Relaxed crystal structures

Cu3Ta7O19 (P63/m), no spin, relaxed in r2SCAN:
{"group": "P6_3/m", "cell": {"a": 6.229, "c": 20.213}, "sites": [["Ta", "2b", 0, 0, 0], ["Ta", "12i", 0.6941, 0.6646, 0.1566], ["Cu", "6g", 0.5, 0, 0], ["O", "12i", 0.7516, 0.7228, 0.0563], ["O", "12i", 0.0855, 0.6658, 0.1543], ["O", "4e", 0, 0, 0.1623], ["O", "4f", "2/3", "1/3", 0.1376], ["O", "6h", 0.713, 0.638, 0.25]]}

CeNb3O9 (Pmma), relaxed in r2SCAN:
{"group": "Pmma", "cell": {"a": 16.563, "b": 7.847, "c": 5.537}, "sites": [["Ce", "4i", 0.0837, 0, 0.2433], ["Nb", "4k", 0.25, 0.2559, 0.2567], ["Nb", "8l", 0.0866, 0.2621, 0.7525], ["O", "2e", 0.25, 0, 0.2118], ["O", "2f", 0.25, 0.5, 0.3029], ["O", "4g", 0, 0.2599, 0], ["O", "4h", 0, 0.1954, 0.5], ["O", "4i", 0.0735, 0, 0.8138], ["O", "4j", 0.0805, 0.5, 0.6909], ["O", "8l", 0.162, 0.2098, 0.4915], ["O", "8l", 0.1639, 0.2577, 0.0072]]}
